Relaxed structures: Fd-3m NdPt2(100) on Pmmn CuTe(001)

3 cells of NdPt2(100) on 7 of CuTe(001), with [001] along [2-10]; the film is strained by +2.0% and −2.8% in the plane and +0.8% along its normal. The learned potential PET-MAD placed the film on the substrate, for up to three pairs of terminations. DFT then relaxed up to 6 Å on each side of the interface, with the rest of the substrate held and the rest of the film rigid, and the same atoms of each slab alone.

The interface (28 Cu, 18 Nd, 36 Pt and 28 Te atoms), relaxed in r2SCAN+rVV10:
110
Lattice="-6.3897 3.9844 0 -3.1949 -11.9533 0 0 0 38.4" pbc="T T F"
Te -7.99 -7.982 7.143
Te -4.795 -7.982 7.143
Te -7.99 -3.997 7.143
Te -4.795 -3.997 7.143
Te -1.6 -3.997 7.143
Te -4.795 -0.013 7.143
Te -1.6 -0.013 7.143
Cu -4.791 -9.975 8.806
Cu -7.986 -5.99 8.806
Cu -4.791 -5.99 8.806
Cu -7.986 -2.006 8.806
Cu -4.791 -2.006 8.806
Cu -1.596 -2.006 8.806
Cu -4.791 1.979 8.806
Cu -6.384 -7.977 9.325
Cu -3.189 -7.977 9.325
Cu -6.384 -3.993 9.325
Cu -3.189 -3.993 9.325
Cu -6.384 -0.008 9.325
Cu -3.189 -0.009 9.325
Cu -6.384 3.976 9.325
Te -3.198 -9.969 10.978
Te -6.393 -5.984 10.978
Te -3.198 -5.984 10.978
Te -6.393 -2 10.978
Te -3.198 -2 10.978
Te -6.393 1.985 10.978
Te -3.198 1.985 10.978
Te -4.924 -7.934 13.537
Te -5.017 -0.459 14.125
Te -7.704 -8.053 14.212
Te -1.329 -3.553 14.294
Te -8.266 -3.859 14.415
Te -4.832 -4.292 14.73
Te -1.54 0.575 15.026
Cu -2.564 -5.531 15.42
Cu -4.225 1.698 15.427
Cu -3.876 -9.006 15.656
Cu -5.01 -6.567 15.769
Cu -7.939 -6.033 15.753
Cu -1.123 -1.725 16.129
Cu -5.162 -2.232 16.285
Cu -3.518 -0.391 16.378
Cu -6.107 0.116 16.398
Cu -6.699 -4.166 16.715
Cu -6.945 -8.04 16.758
Cu -3.305 -11.266 17.192
Cu -4.212 -4.649 17.233
Cu -5.656 -10.192 17.287
Te -7.419 -1.776 17.653
Te -2.986 -2.393 17.829
Te -5.433 2.126 17.84
Te -4.55 -7.883 17.893
Te -7.87 -5.91 18.434
Nd -5.088 -0.641 19.509
Te -1.763 0.667 19.677
Te -4.651 -4.866 19.854
Nd -6.844 -8.514 20.123
Nd -2.023 -7.184 20.276
Nd -2.078 -2.58 20.834
Pt -5.071 -2.879 21.379
Pt -4.684 -6.882 21.503
Pt -3.897 -9.457 21.573
Pt -9.442 -7.948 21.603
Pt -5.63 1.344 21.648
Pt -7.147 -1.034 21.783
Nd -3.031 0.741 22.612
Nd -7.056 -5.891 22.739
Nd -3.417 -4.917 23.316
Pt -2.706 -7.777 23.365
Pt -1.139 -1.547 23.527
Pt -8.047 -8.862 23.602
Pt -5.374 -8.351 23.625
Pt -6.445 -3.054 23.642
Pt -3.849 -2.042 23.556
Nd -6.03 -0.067 24.267
Nd -3.513 -10.595 24.476
Pt -6.987 -7.309 25.536
Pt -1.734 -6.025 25.514
Pt -7.595 -4.674 25.487
Pt -2.266 -3.253 25.507
Pt -2.728 -0.623 25.523
Pt -3.341 1.963 25.478
Nd -4.102 -7.95 26.439
Nd -5.167 -2.637 26.439
Nd -6.232 2.675 26.439
Pt -8.611 -6.293 27.384
Pt -5.968 -5.615 27.373
Pt -3.287 -4.965 27.384
Pt -7.033 -0.303 27.373
Pt -4.351 0.348 27.384
Pt -1.708 1.025 27.373
Nd -6.764 -8.609 28.486
Nd -7.829 -3.296 28.486
Nd -2.504 -1.968 28.486
Pt -3.832 -9.291 29.308
Pt -4.374 -6.614 29.296
Pt -4.897 -3.978 29.308
Pt -5.439 -1.301 29.296
Pt -0.114 0.027 29.296
Pt -5.962 1.334 29.308
Nd -7.292 -5.947 30.921
Nd -1.968 -4.619 30.921
Nd -3.033 0.694 30.921
Pt -5.495 -8.267 31.166
Pt -2.709 -7.625 31.162
Pt -6.56 -2.954 31.166
Pt -3.774 -2.312 31.162
Pt -1.235 -1.626 31.166
Pt -4.839 3 31.162

The strained slab of Fd-3m NdPt2(100) alone (18 Nd and 36 Pt atoms), relaxed in r2SCAN+rVV10:
54
Lattice="-6.3897 3.9844 0 -3.1949 -11.9533 0 0 0 25.6" pbc="T T F"
Nd -3.641 -6.374 7.18
Nd -7.157 -8.551 8.133
Nd -5.712 -1.497 8.31
Nd -2.051 -2.895 8.555
Pt -4.204 -9.133 8.712
Pt -4.675 -4.09 8.922
Nd -7.662 -4.835 8.956
Pt -3.277 -11.608 9.109
Pt -5.642 1.288 9.089
Pt -5.379 -6.666 9.188
Pt -2.026 -5.688 9.279
Nd -2.924 0.638 10.078
Pt -3.862 -2.13 10.782
Pt -6.491 -2.933 10.928
Pt -2.862 -7.621 11.047
Pt -1.13 -1.625 10.97
Pt -4.876 3.012 11.033
Pt -5.425 -8.484 11.064
Nd -4.566 -5.194 11.664
Nd -6.014 -0.072 11.728
Nd -3.246 -10.509 11.793
Pt -6.949 -7.308 12.938
Pt -1.691 -5.966 12.905
Pt -7.524 -4.635 12.887
Pt -2.341 -3.282 12.886
Pt -2.789 -0.623 12.865
Pt -3.352 1.972 12.953
Nd -4.099 -7.954 13.854
Nd -5.164 -2.641 13.854
Nd -6.229 2.672 13.854
Pt -8.608 -6.296 14.799
Pt -5.965 -5.619 14.788
Pt -3.284 -4.968 14.799
Pt -7.03 -0.306 14.788
Pt -4.348 0.344 14.799
Pt -1.705 1.022 14.788
Nd -6.761 -8.613 15.901
Nd -7.826 -3.3 15.901
Nd -2.501 -1.972 15.901
Pt -3.829 -9.294 16.723
Pt -4.371 -6.617 16.711
Pt -4.894 -3.982 16.723
Pt -5.436 -1.305 16.711
Pt -0.111 0.024 16.711
Pt -5.959 1.331 16.723
Nd -7.289 -5.951 18.337
Nd -1.965 -4.622 18.337
Nd -3.03 0.69 18.337
Pt -5.492 -8.271 18.581
Pt -2.706 -7.628 18.577
Pt -6.557 -2.958 18.581
Pt -3.771 -2.316 18.577
Pt -1.232 -1.63 18.581
Pt -4.836 2.997 18.577

The interface (28 Cu, 18 Nd, 36 Pt and 28 Te atoms), relaxed in r2SCAN+rVV10:
110
Lattice="-6.3897 3.9844 0 -3.1949 -11.9533 0 0 0 38.4" pbc="T T F"
Te -7.99 -7.982 7.225
Te -4.795 -7.982 7.225
Te -7.99 -3.997 7.225
Te -4.795 -3.997 7.225
Te -1.6 -3.997 7.225
Te -4.795 -0.013 7.225
Te -1.6 -0.013 7.225
Cu -4.791 -9.975 8.889
Cu -7.986 -5.99 8.889
Cu -4.791 -5.99 8.889
Cu -7.986 -2.006 8.889
Cu -4.791 -2.006 8.889
Cu -1.596 -2.006 8.889
Cu -4.791 1.979 8.889
Cu -6.384 -7.977 9.407
Cu -3.189 -7.977 9.407
Cu -6.384 -3.993 9.407
Cu -3.189 -3.993 9.407
Cu -6.384 -0.008 9.407
Cu -3.189 -0.009 9.407
Cu -6.384 3.976 9.407
Te -3.198 -9.969 11.06
Te -6.393 -5.984 11.06
Te -3.198 -5.984 11.06
Te -6.393 -2 11.06
Te -3.198 -2 11.06
Te -6.393 1.985 11.06
Te -3.198 1.985 11.06
Te -7.992 -3.996 14.134
Te -1.532 -3.996 14.136
Te -1.631 0.054 14.138
Te -7.941 -8.044 14.175
Te -4.779 -7.907 14.189
Te -4.759 -3.925 14.287
Te -4.756 -0.004 14.275
Cu -7.918 -6.001 15.697
Cu -1.733 -5.988 15.719
Cu -1.582 -1.977 15.689
Cu -4.965 -9.934 15.789
Cu -4.706 -5.932 15.886
Cu -4.665 -1.962 15.944
Cu -4.643 1.992 15.889
Cu -0.032 -0.049 16.206
Cu -3.216 -7.975 16.297
Cu -3.066 -3.977 16.342
Cu -6.46 -3.864 16.294
Cu -6.449 -0.04 16.313
Cu -6.318 -7.887 16.366
Cu -3.091 -0.011 16.469
Te -3.167 -10.036 17.801
Te -6.427 -5.809 17.96
Te -6.389 2 17.954
Te -3.053 -2.062 18.108
Te -6.375 -1.933 18.057
Te -6.4 -9.858 18.176
Te -3.212 -6.061 18.176
Pt -4.813 -2.313 20.244
Pt -3.726 -7.606 20.333
Pt -4.357 -4.952 20.343
Pt -3.123 -10.21 20.399
Pt -5.37 0.362 20.365
Pt -5.973 3.018 20.401
Nd -2.42 -0.036 20.579
Nd -6.697 -7.204 20.773
Nd -7.762 -1.569 20.949
Pt -4.813 -9.238 22.238
Pt -5.905 -3.88 22.212
Pt -3.242 -3.232 22.192
Pt -8.57 -4.584 22.301
Pt -6.936 1.345 22.312
Pt -4.315 2.065 22.263
Nd -4.087 -6.252 23.035
Nd -5.009 -0.922 23.025
Nd -9.383 -7.589 23.116
Pt -6.419 -8.259 24.141
Pt -6.927 -5.588 24.107
Pt -1.679 -4.299 24.11
Pt -7.483 -2.928 24.141
Pt -2.171 -1.639 24.143
Pt -2.692 1.034 24.108
Nd -3.498 -8.876 25.095
Nd -4.577 -3.583 25.06
Nd -5.634 1.704 25.1
Pt -8.03 -7.248 26.047
Pt -5.359 -6.611 26.048
Pt -2.706 -5.92 26.047
Pt -6.424 -1.298 26.048
Pt -3.771 -0.608 26.047
Pt -1.1 0.03 26.048
Nd -6.165 -9.601 26.987
Nd -7.23 -4.289 26.987
Nd -1.905 -2.961 26.987
Pt -3.297 -10.192 27.98
Pt -4.362 -4.879 27.98
Pt -5.427 0.433 27.98
Pt -3.739 -7.496 28.11
Pt -4.804 -2.184 28.11
Pt -5.869 3.129 28.11
Nd -6.719 -6.978 29.016
Nd -7.784 -1.665 29.016
Nd -2.459 -0.337 29.016
Pt -4.918 -9.164 29.968
Pt -8.483 -4.691 29.988
Pt -5.983 -3.851 29.968
Pt -3.158 -3.363 29.988
Pt -7.048 1.461 29.968
Pt -4.223 1.95 29.988
Nd -3.171 -10.964 31.069
Nd -4.236 -5.651 31.069
Nd -5.301 -0.339 31.069

The strained slab of Fd-3m NdPt2(100) alone (18 Nd and 36 Pt atoms), relaxed in r2SCAN+rVV10:
54
Lattice="-6.3897 3.9844 0 -3.1949 -11.9533 0 0 0 24" pbc="T T F"
Pt -3.154 -10.224 6.74
Pt -4.22 -4.912 6.74
Pt -5.283 0.401 6.74
Pt -3.83 -7.505 6.763
Pt -4.896 -2.192 6.763
Pt -5.961 3.12 6.763
Nd -6.69 -6.877 7.32
Nd -7.755 -1.567 7.32
Nd -2.43 -0.242 7.321
Pt -4.8 -9.252 8.569
Pt -8.562 -4.526 8.562
Pt -5.865 -3.939 8.569
Pt -3.237 -3.197 8.562
Pt -6.93 1.373 8.569
Pt -4.302 2.115 8.562
Nd -9.348 -7.544 9.446
Nd -4.024 -6.216 9.447
Nd -5.088 -0.903 9.446
Pt -6.974 -5.583 10.434
Pt -1.65 -4.255 10.434
Pt -2.715 1.058 10.434
Pt -6.39 -8.249 10.463
Pt -7.456 -2.936 10.463
Pt -2.131 -1.608 10.463
Nd -3.491 -8.868 11.457
Nd -4.557 -3.555 11.458
Nd -5.621 1.758 11.457
Pt -8.016 -7.236 12.373
Pt -5.345 -6.598 12.374
Pt -2.691 -5.907 12.373
Pt -6.41 -1.285 12.374
Pt -3.756 -0.595 12.373
Pt -1.085 0.043 12.374
Nd -6.151 -9.589 13.313
Nd -7.216 -4.276 13.313
Nd -1.891 -2.948 13.313
Pt -3.283 -10.179 14.306
Pt -4.347 -4.867 14.306
Pt -5.412 0.446 14.306
Pt -3.724 -7.484 14.436
Pt -4.789 -2.171 14.436
Pt -5.854 3.142 14.436
Nd -6.705 -6.965 15.342
Nd -7.77 -1.652 15.342
Nd -2.445 -0.324 15.342
Pt -4.904 -9.151 16.294
Pt -8.469 -4.678 16.314
Pt -5.968 -3.838 16.294
Pt -3.144 -3.35 16.314
Pt -7.033 1.474 16.294
Pt -4.209 1.963 16.314
Nd -3.157 -10.951 17.395
Nd -4.222 -5.638 17.395
Nd -5.287 -0.326 17.395

The interface (28 Cu, 18 Nd, 36 Pt and 28 Te atoms), relaxed in r2SCAN+rVV10:
110
Lattice="-6.3897 3.9844 0 -3.1949 -11.9533 0 0 0 38.4" pbc="T T F"
Te -7.99 -7.982 7.102
Te -4.795 -7.982 7.102
Te -7.99 -3.997 7.102
Te -4.795 -3.997 7.102
Te -1.6 -3.997 7.102
Te -4.795 -0.013 7.102
Te -1.6 -0.013 7.102
Cu -4.791 -9.975 8.765
Cu -7.986 -5.99 8.765
Cu -4.791 -5.99 8.765
Cu -7.986 -2.006 8.765
Cu -4.791 -2.006 8.765
Cu -1.596 -2.006 8.765
Cu -4.791 1.979 8.765
Cu -6.384 -7.977 9.284
Cu -3.189 -7.977 9.284
Cu -6.384 -3.993 9.284
Cu -3.189 -3.993 9.284
Cu -6.384 -0.008 9.284
Cu -3.189 -0.009 9.284
Cu -6.384 3.976 9.284
Te -3.198 -9.969 10.937
Te -6.393 -5.984 10.937
Te -3.198 -5.984 10.937
Te -6.393 -2 10.937
Te -3.198 -2 10.937
Te -6.393 1.985 10.937
Te -3.198 1.985 10.937
Te -7.971 -8.027 14.044
Te -1.525 -4.052 14.017
Te -7.991 -4.028 14.037
Te -1.647 0.126 13.981
Te -4.741 -7.886 14.056
Te -4.791 -3.96 14.206
Te -4.797 -0.113 14.227
Cu -1.613 -1.97 15.424
Cu -8.208 -6.041 15.637
Cu -4.583 -9.866 15.712
Cu -7.914 -2.042 15.668
Cu -4.706 1.966 15.671
Cu -4.751 -5.955 15.759
Cu -5.035 -2.057 15.918
Cu -6.342 -7.952 16.113
Cu -0.119 -0.05 16.093
Cu -3.081 -7.924 16.241
Cu -2.975 -4.002 16.184
Cu -2.949 0.129 16.243
Cu -6.567 -4.104 16.252
Cu -6.53 -0.092 16.349
Te -3.087 -1.951 17.795
Te -6.319 2.039 17.814
Te -6.363 -9.832 17.885
Te -6.559 -6.103 17.87
Te -3.316 -5.967 17.949
Te -3.123 -9.84 18.114
Te -6.29 -2.377 18.251
Nd -1.459 -4.076 19.665
Pt -3.004 -7.876 19.946
Nd -1.782 0.16 19.851
Pt -4.393 -2.677 20.059
Pt -5.494 2.79 20.171
Nd -5.131 -5.581 20.724
Pt -2.228 -6.268 21.837
Pt -7.348 -7.651 21.88
Pt -7.907 -4.907 21.882
Pt -3.691 1.663 21.868
Pt -2.874 -3.643 22.021
Pt -3.144 -1.043 21.968
Nd -4.505 -8.663 22.383
Nd -5.808 -2.663 22.559
Nd -6.698 2.255 22.693
Pt -6.274 -5.96 23.704
Pt -8.949 -6.652 23.841
Pt -7.484 -0.6 23.785
Pt -4.757 0.026 23.844
Pt -2.078 0.66 23.756
Pt -3.691 -5.363 23.895
Nd -7.11 -8.922 24.666
Nd -8.297 -3.698 24.673
Nd -3.008 -2.349 24.772
Pt -4.293 -9.645 25.69
Pt -4.824 -6.988 25.689
Pt -5.358 -4.332 25.69
Pt -5.889 -1.676 25.689
Pt -0.564 -0.348 25.689
Pt -6.423 0.98 25.69
Nd -7.775 -6.329 26.712
Nd -2.451 -5 26.712
Nd -3.516 0.312 26.712
Pt -5.864 -8.633 27.676
Pt -3.213 -7.979 27.688
Pt -6.929 -3.321 27.676
Pt -4.278 -2.666 27.688
Pt -1.604 -1.993 27.676
Pt -5.343 2.646 27.688
Nd -4.089 -10.962 28.67
Nd -5.154 -5.65 28.67
Nd -6.219 -0.337 28.67
Pt -7.421 -7.614 29.628
Pt -2.096 -6.286 29.628
Pt -7.945 -4.991 29.638
Pt -2.62 -3.662 29.638
Pt -3.161 -0.973 29.628
Pt -3.685 1.65 29.638
Nd -4.817 -8.318 30.921
Nd -5.882 -3.006 30.921
Nd -0.557 -1.677 30.921
Pt -3.033 -10.692 31.19
Pt -4.098 -5.38 31.19
Pt -5.163 -0.067 31.19

The strained slab of Fd-3m NdPt2(100) alone (18 Nd and 36 Pt atoms), relaxed in r2SCAN+rVV10:
54
Lattice="-6.3897 3.9844 0 -3.1949 -11.9533 0 0 0 25.6" pbc="T T F"
Nd -3.95 -2.386 7.017
Nd -7.654 -1.284 7.214
Pt -2.971 -7.899 7.483
Pt -6.392 -3.841 7.547
Pt -5.261 -0.325 8.311
Nd -5.103 -6.31 8.687
Nd -4.048 -10.411 8.757
Pt -2.835 -3.801 9.248
Pt -7.665 -7.832 9.412
Pt -7.947 -5.067 9.449
Pt -2.888 -1.054 9.425
Pt -3.67 1.646 9.362
Pt -2.156 -6.431 9.564
Nd -6.627 1.801 9.763
Nd -5.63 -2.791 10.146
Pt -3.817 -5.261 11.341
Pt -4.758 -0.07 11.34
Pt -9.048 -6.673 11.41
Pt -6.419 -5.98 11.389
Pt -7.548 -0.664 11.39
Pt -2.097 0.649 11.369
Nd -7.009 -8.93 12.018
Nd -2.135 -7.764 12.149
Nd -2.848 -2.304 12.223
Pt -4.282 -9.641 13.249
Pt -4.813 -6.984 13.247
Pt -5.347 -4.328 13.249
Pt -5.878 -1.671 13.247
Pt -0.554 -0.343 13.247
Pt -6.412 0.984 13.249
Nd -7.765 -6.324 14.271
Nd -2.44 -4.996 14.271
Nd -3.505 0.316 14.271
Pt -5.853 -8.629 15.235
Pt -3.202 -7.975 15.246
Pt -6.918 -3.317 15.235
Pt -4.267 -2.662 15.246
Pt -1.594 -1.988 15.235
Pt -5.332 2.651 15.246
Nd -4.078 -10.958 16.229
Nd -5.143 -5.646 16.229
Nd -6.208 -0.333 16.229
Pt -7.41 -7.61 17.187
Pt -2.085 -6.282 17.187
Pt -7.934 -4.986 17.196
Pt -2.61 -3.658 17.196
Pt -3.15 -0.969 17.187
Pt -3.675 1.654 17.196
Nd -4.806 -8.314 18.48
Nd -5.871 -3.001 18.48
Nd -0.547 -1.673 18.48
Pt -3.023 -10.688 18.749
Pt -4.087 -5.375 18.749
Pt -5.152 -0.063 18.749
